Relaxed structures: amorphous Bi57Nb25Ga13Al5 oxide

A learned potential made each cell by melting and quenching, and DFT then relaxed it at 0 K.

A cell of the glass, with its volume free (Al2Bi20Ga5Nb9O63), relaxed in r2SCAN+rVV10:
99
Lattice="11.6793 0 0 0 11.6793 0 0 0 11.6793" pbc="T T T"
O 11.545 10.892 0.025
Bi 4.463 10.967 0.192
Bi 1.271 1.003 0.315
O 2.127 8.342 0.718
O 7.986 3.241 0.851
Nb 9.797 11.399 1.131
O 4.797 9.057 1.251
O 9.076 9.679 1.301
O 10.499 1.71 1.39
Bi 6.899 8.314 1.578
O 3.049 2.554 1.697
O 1.76 5.696 1.689
Bi 5.147 2.77 1.919
O 1.966 11.321 1.915
O 8.32 0.641 2.066
O 4.928 5.199 2.085
O 11.286 7.377 2.103
Nb 9.084 2.75 2.185
Nb 1.48 7.451 2.211
O 5.391 0.435 2.288
O 8.506 7.152 2.553
O 10.892 11.015 2.713
Bi 1.592 3.766 2.778
O 9.861 4.319 2.855
Ga 6.968 11.542 3.067
O 5.825 7.405 3.215
Bi 9.973 8.574 3.209
O 7.091 9.693 3.223
Nb 1.013 10.957 3.449
O 2.909 7.174 3.547
O 0.996 9.058 3.563
O 7.71 2.927 3.65
Nb 4.449 5.904 3.707
O 0.96 1.403 3.772
Bi 8.278 5.453 3.95
O 3.156 4.44 4.065
Bi 4.258 0.423 4.516
Ga 6.005 8.724 4.575
O 2.492 11.003 4.695
O 7.045 0.511 4.801
O 9.843 1.78 4.76
O 9.87 6.784 4.902
Al 8.077 1.904 5.018
O 0.623 3.602 4.993
O 5.635 5.141 5.005
O 4.929 10.153 5.097
Nb 11.634 1.818 5.285
O 0.048 11.417 5.443
O 4.687 7.508 5.507
O 7.384 7.981 5.641
Bi 2.899 8.853 5.628
Bi 0.093 5.538 6.169
O 10.003 9.154 6.341
O 8.183 5.464 6.389
Nb 9.028 7.585 6.522
O 3.861 1.154 6.578
O 8.021 2.402 6.725
Bi 2.861 3.227 6.729
Bi 5.938 6.276 6.869
Ga 11.103 10.509 6.895
O 10.542 3.932 7.001
O 1.802 7.294 6.984
O 0.812 1.963 7.097
O 3.209 9.863 7.515
Bi 5.807 0.315 7.562
Ga 8.744 4.078 7.586
O 1.488 4.786 7.695
O 4.15 4.935 7.725
O 10.468 6.651 7.679
O 10.201 0.099 7.872
Ga 8.839 1.239 7.969
O 6.149 9.704 8.06
Nb 2.805 6.356 8.252
O 4.324 7.535 8.316
O 8.129 7.723 8.289
Bi 2.448 0.15 8.498
O 0.44 10.263 8.481
Al 4.485 9.362 8.621
Bi 11.589 3.046 8.835
O 7.655 0.134 8.886
O 6.029 2.26 8.9
O 2.964 2.559 8.864
O 9.424 2.644 8.972
O 8.266 5.012 9.136
O 4.512 11.395 9.115
Bi 9.446 6.642 9.558
O 9.736 9.576 9.586
O 0.143 1.097 9.816
Bi 4.62 3.504 9.797
Bi 7.507 9.752 9.758
Nb 10.952 10.977 9.854
O 2.376 6.47 10.009
O 4.302 9.177 10.379
O 2.454 11.579 10.703
Bi 7.321 1.54 10.765
O 9.348 0.137 10.962
O 6.577 11.199 11.276
O 5.22 2.235 11.533
Bi 3.873 7.5 11.578

A cell of the glass, with its volume free (Al2Bi21Ga4Nb9O63), relaxed in r2SCAN+rVV10:
99
Lattice="11.6137 0 0 0 11.6137 0 0 0 11.6137" pbc="T T T"
O 1.307 1.074 0.026
Ga 8.244 8.216 0.079
O 2.219 6.142 0.42
O 10.069 8.487 0.502
O 1.639 9.012 0.497
Al 1.442 10.823 0.524
O 8.659 6.27 0.675
Bi 5.296 9.385 0.729
O 10.024 0.622 0.845
O 5.906 5.365 0.765
Bi 5.784 3.251 1.047
O 3.201 11.129 1.045
Ga 10.444 6.645 1.338
O 3.602 3.347 1.441
O 7.001 8.229 1.498
Nb 2.042 7.531 1.617
O 4.021 7.847 1.586
O 0.832 4.083 1.936
O 6.998 11.019 1.897
O 0.838 11.069 2.198
O 0.27 7.289 2.331
Bi 7.147 6.251 2.413
Bi 10.195 3.36 2.498
Bi 10.342 10.957 2.496
O 9.964 5.526 2.892
Bi 2.658 4.044 3.144
O 6.234 4.106 3.1
O 4.973 9.633 3.094
O 2.706 6.594 3.35
Bi 2.807 11.143 3.269
O 2.358 9.073 3.444
O 10.611 1.199 3.579
O 1.961 2.007 3.642
Nb 6.814 10.458 3.719
O 5.445 6.715 3.752
Nb 4.054 7.993 3.781
O 8.487 2.918 3.959
O 11.307 3.604 4.337
O 8.447 11.383 4.268
O 7.336 8.816 4.389
Bi 11.453 5.816 4.561
Nb 0.539 1.653 4.802
Nb 6.736 3.499 4.815
O 5.671 11.463 4.819
Ga 8.92 1.394 4.972
O 1.12 11.501 5.065
O 5.082 2.705 5.265
O 4.482 8.389 5.598
O 9.793 6.519 5.743
O 7.005 4.973 5.808
Bi 6.503 7.257 5.84
Ga 5.685 1.127 6.11
O 10.367 1.557 6.131
O 7.419 1.891 6.053
Bi 0.798 9.372 6.107
O 10.169 9.229 6.295
O 1.151 2.356 6.468
O 0.433 4.895 6.639
O 2.823 6.869 6.809
O 2.754 9.893 7.186
Nb 9.832 7.521 7.326
Bi 11.047 3.1 7.534
O 7.965 7.853 7.519
O 0.282 7.748 7.584
O 4.877 0.862 7.677
O 0.302 10.737 7.716
Bi 1.979 0.458 7.835
Nb 3.738 8.354 7.78
Bi 9.572 10.874 7.781
O 5.533 7.475 7.982
Bi 1.422 6.074 8.135
O 7.379 10.297 8.256
O 10.157 6.134 8.595
O 4.995 9.698 8.833
O 0.424 1.688 9.039
Nb 6.84 8.708 9.035
O 9.891 9.122 8.953
Al 4.881 11.414 9.05
Bi 6.348 2.92 9.291
O 2.857 7.789 9.259
O 6.627 5.092 9.494
O 3.186 0.054 9.676
O 9.535 0.579 9.767
O 8.107 7.397 10.014
Bi 8.819 5.368 10.235
O 5.761 0.581 10.373
Bi 11.45 8.67 10.368
Bi 4.892 5.968 10.49
O 4.715 3.375 10.552
O 5.662 7.921 10.659
Nb 11.085 1.152 10.776
O 7.462 9.741 10.82
O 0.141 10.711 10.868
O 7.533 2.761 11.029
O 10.835 2.929 11.216
Bi 7.785 0.288 11.348
Bi 3.459 1.34 11.41
O 11.092 5.773 11.41
Bi 1.036 4.359 11.466

A cell of the glass, with its volume free (AlBi21Ga5Nb9O63), relaxed in r2SCAN+rVV10:
99
Lattice="11.9966 0 0 0 11.9966 0 0 0 11.9966" pbc="T T T"
O 4.302 2.878 0.132
Bi 2.695 11.383 0.153
O 4.061 5.758 0.296
O 6.306 7.603 0.603
O 1.637 9.339 0.724
O 0.383 0.006 0.82
O 6.663 4.631 0.805
O 10.719 6.923 1.247
Nb 5.573 5.948 1.396
O 4.013 10.161 1.508
Bi 0.504 5.678 1.575
Bi 0.865 2.018 1.665
Bi 11.892 10.186 1.685
O 2.767 0.822 1.864
O 8.771 8.468 2.095
Bi 4.369 2.457 2.223
O 2.499 3.453 2.419
O 11.489 3.963 2.415
O 4.302 7.524 2.402
Bi 6.616 8.716 2.376
Nb 3.077 8.921 2.533
O 1.603 7.596 2.67
O 4.841 4.746 2.857
O 6.818 6.7 3.01
O 1.54 10.381 3.091
Nb 9.763 7.375 3.223
O 9.293 5.461 3.528
O 0.613 1.218 3.591
O 11.617 6.266 3.612
Bi 2.964 5.198 3.726
O 11.075 8.767 3.685
Ga 2.049 0.02 3.855
O 7.711 1.104 3.981
Nb 10.77 4.341 4.204
Ga 0.568 7.785 4.173
O 3.567 1.073 4.377
O 3.496 9.152 4.377
O 10.127 2.668 4.618
O 8.908 7.769 4.867
O 0.65 4.175 5.032
Bi 7.252 6.418 5.114
O 3.591 3.836 5.226
O 6.19 8.269 5.185
Nb 8.626 1.37 5.431
O 4.116 6.384 5.374
Al 4.464 8.136 5.445
O 1.416 11.628 5.614
O 10.181 0.129 5.705
Bi 0.143 1.29 5.931
O 1.061 7.624 5.885
Nb 3.896 1.933 6.015
O 10.456 5.173 6.029
Bi 9.961 9.888 6.084
O 8.298 3.099 6.42
O 7.616 0.435 6.72
Nb 4.471 4.962 6.742
O 5.281 3.199 6.822
O 4.825 0.64 6.93
Bi 0.475 5.16 6.899
Bi 1.744 9.365 6.948
O 4.008 8.817 6.991
O 2.377 2.009 7.093
Bi 6.459 10.344 7.156
O 5.941 5.992 7.319
O 8.462 9.754 7.481
Nb 9.358 4.102 7.621
O 11.448 9.777 7.61
O 11.287 3.597 7.926
O 3.143 4.958 7.928
O 8.614 5.73 7.9
O 0.261 0.601 8.18
Bi 6.439 1.627 8.361
O 2.164 7.932 8.549
Bi 2.663 0.615 8.813
Ga 4.109 8.243 8.803
O 6.014 8.834 8.776
Ga 11.551 10.939 9.043
O 6.226 11.49 9.015
O 8.906 3.197 9.179
Bi 6.893 6.626 9.227
O 4.375 1.932 9.378
O 4.674 6.693 9.68
Bi 11.518 1.84 9.842
O 1.111 10.33 9.855
O 6.294 4.555 10.019
O 10.513 11.985 10.084
O 3.817 9.533 10.208
O 1.623 1.544 10.39
Bi 4.109 4.706 10.425
O 11.204 8.044 10.444
Bi 1.485 8.39 10.557
O 6.875 1.841 10.739
Bi 5.826 10.148 10.676
O 8.832 5.978 10.82
Ga 5.092 1.621 11.082
Bi 7.911 3.663 11.192
O 11.731 5.285 11.321
Nb 10.466 6.607 11.34
O 4.823 11.9 11.566

A cell of the glass, with its volume free (Al2Bi20Ga5Nb9O63), relaxed in r2SCAN+rVV10:
99
Lattice="11.5465 0 0 0 11.5465 0 0 0 11.5465" pbc="T T T"
Bi 11.366 2.491 0.038
O 4.128 1.929 0.155
O 6.186 11.219 0.192
Ga 7.104 9.446 0.404
O 1.673 3.406 0.524
Bi 9.152 5.905 0.521
O 8.662 1.259 0.707
O 5.033 6.269 0.824
O 8.451 8.087 0.798
Bi 5.937 3.716 0.868
O 3.597 10.648 1.106
Ga 1.766 10.675 1.326
Ga 2.819 2.283 1.479
O 5.672 8.916 1.657
O 1.564 0.93 1.86
O 10.355 3.115 1.851
O 10.653 8.563 1.909
Al 4.984 7.384 2.118
O 7.865 10.286 2.062
O 7.488 3.243 2.251
Nb 8.9 1.829 2.52
O 3.931 3.089 2.699
Nb 9.025 9.002 2.734
Bi 5.314 10.711 2.685
O 3.343 7.484 2.777
O 10.976 5.638 2.858
O 10.338 0.719 2.975
O 1.196 10.02 2.968
Bi 0.71 7.807 3.112
O 1.078 2.903 3.583
Nb 11.052 3.961 3.63
O 8.239 7.576 3.69
O 5.619 7.184 3.762
Bi 0.756 0.439 3.928
O 7.71 1.005 3.899
O 9.377 3.148 4.191
O 9.66 9.965 4.247
O 4.128 9.707 4.35
O 3.213 1.005 4.56
Nb 3.834 7.835 4.583
Bi 3.043 3.203 4.651
O 6.787 9.963 4.673
Ga 8.263 11.076 4.877
Bi 6.981 3.249 4.964
O 11.058 7.54 4.982
Ga 6.786 8.128 4.987
O 1.997 8.19 5.14
Bi 9.381 6.199 5.232
O 11.26 4.654 5.385
O 3.375 6.026 5.459
Bi 4.772 0.534 5.928
O 4.999 2.658 5.912
O 6.734 5.221 5.872
O 5.184 7.864 6.17
Bi 1.225 6.363 6.289
O 0.615 10.804 6.343
O 7.995 7.698 6.372
O 1.491 2.384 6.515
O 9.055 11.323 6.534
O 7.592 2.267 6.778
Bi 10.382 9.643 6.868
Bi 2.382 9.862 6.873
Bi 5.098 5.866 7.001
Bi 9.584 1.952 7.368
O 9.965 6.512 7.367
O 3.37 0.494 7.53
O 1.235 8.101 7.658
Nb 2.106 1.968 8.147
O 9.316 3.865 8.321
Nb 8.397 7.201 8.275
O 2.293 5.896 8.465
O 6.672 6.461 8.674
O 3.689 2.916 8.783
Bi 6.096 2.97 8.845
O 8.735 8.905 8.754
Bi 10.91 5.003 9.001
O 11.051 10.13 8.966
O 1.09 3.331 9.216
O 2.365 9.655 9.229
O 1.32 0.723 9.33
O 8.945 1.175 9.307
O 6.129 0.823 9.354
Nb 2.191 7.633 9.401
Al 0.975 10.648 9.753
O 5.095 4.713 10.027
O 9.387 6.588 9.953
O 3.952 7.244 10.03
Bi 2.824 4.421 10.186
Nb 7.749 0.73 10.623
Nb 5.732 6.576 10.597
O 0.959 7.317 10.626
O 6.4 8.283 10.632
Bi 4.349 0.04 10.731
Bi 10.077 9.051 10.668
O 6.962 2.644 10.839
O 8.435 10.453 10.878
O 10.53 4.357 11.009
O 7.214 5.41 11.404
O 0.67 10.374 11.439

A cell of the glass, with its volume free (Al2Bi21Ga4Nb9O63), relaxed in r2SCAN+rVV10:
99
Lattice="11.6969 0 0 0 11.6969 0 0 0 11.6969" pbc="T T T"
Nb 4.87 8.024 0.161
Ga 5.344 11.167 0.272
O 11.463 0.964 0.409
Bi 2.274 5.475 0.735
O 0.284 9.318 0.915
O 5.574 6.51 1.01
O 3.172 7.97 1.028
O 10.398 3.962 1.138
O 0.7 6.807 1.252
O 5.528 9.627 1.549
O 4.869 0.609 1.711
O 8.403 8.894 1.675
Bi 0.2 2.663 1.851
O 7.988 4.666 1.862
O 5.224 3.566 2.247
O 2.599 10.641 2.154
Bi 1.59 8.477 2.445
O 1.493 4.428 2.499
Bi 6.464 1.9 2.626
Nb 7.016 9.445 2.719
Bi 6.127 5.424 2.766
Bi 9.823 5.423 2.925
Nb 3.712 11.626 3.229
O 7.445 11.143 3.408
O 3.591 6.13 3.47
O 2.361 0.987 3.933
O 10.693 3.692 3.877
O 0.662 6.593 3.943
O 6.651 8.106 3.866
O 5.044 1.305 4.18
Nb 2.166 5.273 4.173
O 8.217 5.514 4.368
O 4.219 10.348 4.466
O 9.971 0.921 4.559
Ga 8.289 0.239 4.852
O 2.757 3.619 4.869
O 7.383 1.843 5.046
Bi 0.168 11.268 5.175
O 11.623 8.996 5.349
Al 2.341 2.007 5.377
O 2.456 8.196 5.393
Bi 10.37 2.694 5.706
Bi 5.75 7.014 5.671
O 0.64 1.839 5.771
Nb 0.372 7.261 5.799
O 1.823 5.787 6.027
Al 8.686 6.012 5.966
O 10.391 6.431 5.951
Nb 5.655 1.808 6.062
Nb 3.373 9.515 6.122
O 8.306 10.656 6.142
O 2.122 10.966 6.264
O 5.18 8.835 6.518
O 3.656 1.885 6.578
O 5.832 3.586 6.616
O 7.618 7.291 6.57
O 8.591 4.697 7.115
O 10.866 11.369 7.056
O 6.139 0.701 7.359
Bi 3.613 4.123 7.434
O 5.412 5.975 7.747
O 0.601 7.488 7.728
Nb 9.126 10.572 7.808
O 3.061 9.184 8.059
O 10.087 9.051 8.218
Bi 6.928 4.58 8.4
Bi 0.671 10.062 8.445
O 1.668 4.19 8.564
Bi 9.98 6.748 8.829
Bi 6.372 8.029 8.835
O 9.22 0.388 9.041
Bi 2.373 7.101 8.96
O 7.696 9.895 8.971
Bi 4.047 11.096 9.062
O 4.591 3.567 9.283
O 7.824 6.49 9.334
O 11.6 2.222 9.537
O 2.082 11.54 9.475
O 10.474 4.753 9.84
Nb 0.475 3.922 9.93
Bi 7.299 1.179 10.04
O 4.408 7.281 10.242
O 1.371 8.613 10.154
O 11.278 10.875 10.235
Ga 10.546 0.966 10.388
O 1.153 6.003 10.529
O 4.766 0.862 10.67
O 10.145 7.615 10.81
O 4.374 9.971 10.913
O 9.049 1.992 11.064
O 6.731 8.435 11.059
Bi 8.593 9.476 11.203
Bi 4.496 2.9 11.277
Ga 0.21 7.773 11.388
O 6.599 2.838 11.477
Bi 8.68 4.095 11.516
Bi 1.233 11.083 11.646
O 7.179 11.38 11.601
O 1.291 3.536 11.673

A cell of the glass, with its volume free (Al2Bi20Ga5Nb9O63), relaxed in r2SCAN+rVV10:
99
Lattice="11.4311 0 0 0 11.4311 0 0 0 11.4311" pbc="T T T"
O 0.457 9.244 0.003
O 0.452 4.052 0.158
Bi 8.504 7.297 0.182
O 4.318 0.1 0.361
O 5.443 2.351 0.643
O 11.054 1.406 0.717
O 2.474 6.622 0.725
Nb 9.019 1.086 0.759
O 7.357 0.163 1.023
O 5.177 5.25 0.956
O 6.858 8.301 1.044
Ga 1.118 5.438 1.234
O 8.119 5.422 1.225
O 11.245 6.722 1.241
Nb 1.185 2.328 1.4
Bi 4.529 7.2 1.414
Al 11.225 8.474 1.467
Ga 5.648 0.555 1.641
O 8.659 2.791 1.607
O 9.442 8.61 1.651
Bi 2.865 10.538 1.751
O 1.916 3.988 2.136
O 2.314 1.088 2.377
O 4.969 10.266 2.417
O 9.494 0.379 2.643
Bi 4.477 3.602 2.604
Nb 8.527 4.353 2.729
Bi 7.871 9.527 2.826
O 0.526 9.123 2.869
O 10.392 4.632 3.066
O 5.379 1.438 3.221
O 0.116 2.278 3.281
O 6.621 3.935 3.312
O 3.982 5.74 3.443
O 6.364 8.193 3.733
O 2.879 9.817 3.916
O 8.325 5.936 4.042
Nb 10.012 1.402 4.144
O 8.794 2.757 4.242
Al 1.393 8.985 4.328
Bi 10.264 6.787 4.431
Ga 0.065 3.836 4.499
O 9.1 8.848 4.574
Bi 4.887 9.712 4.618
O 1.6 7.245 4.723
Bi 6.291 6.301 4.792
Bi 6.362 2.307 4.947
O 4.455 3.327 4.916
O 1.839 4.382 4.884
Nb 2.928 5.928 4.965
O 4.278 7.637 5.315
O 9.469 0.271 5.503
Bi 2.799 2.045 5.7
O 11.297 2.32 5.734
O 10.705 5.041 5.694
O 0.59 9.752 5.725
O 6.88 4.279 6.094
Bi 9.929 9.736 6.329
O 4.702 0.892 6.353
O 10.307 7.414 6.629
O 3.641 5.622 6.696
O 6.634 7.37 6.726
O 3.574 9.68 6.669
O 2.24 0.307 7.211
Ga 10.669 2.601 7.425
Bi 0.457 6.027 7.434
O 2.889 3.134 7.529
Bi 4.373 7.793 7.517
O 8.804 2.866 7.587
Nb 1.64 9.847 7.58
O 1.96 7.957 7.697
Nb 7.265 4.176 7.857
Nb 4.147 11.318 7.885
Bi 8.206 7.613 8.083
O 11.345 4.001 8.422
O 5.458 9.966 8.39
Nb 3.744 4.467 8.516
O 5.595 5.114 8.484
O 11.399 9.902 8.465
O 10.525 1.156 8.601
O 8.404 5.554 8.596
O 6.59 2.703 8.786
Bi 8.346 1.117 8.874
O 2.667 10.182 9.144
O 2.608 5.687 9.192
O 4.414 1.021 9.267
O 11.278 6.503 9.566
O 7.005 7.867 9.846
O 4.227 3.568 10.164
Bi 10.386 4.615 10.228
Bi 0.127 11.289 10.23
Bi 1.788 7.717 10.33
O 8.568 2.251 10.622
Bi 5.867 9.583 10.599
O 9.475 11.175 10.787
Ga 3.974 1.757 10.888
O 4.253 8.256 10.912
Bi 6.245 3.996 10.975
O 2.179 1.891 11.297
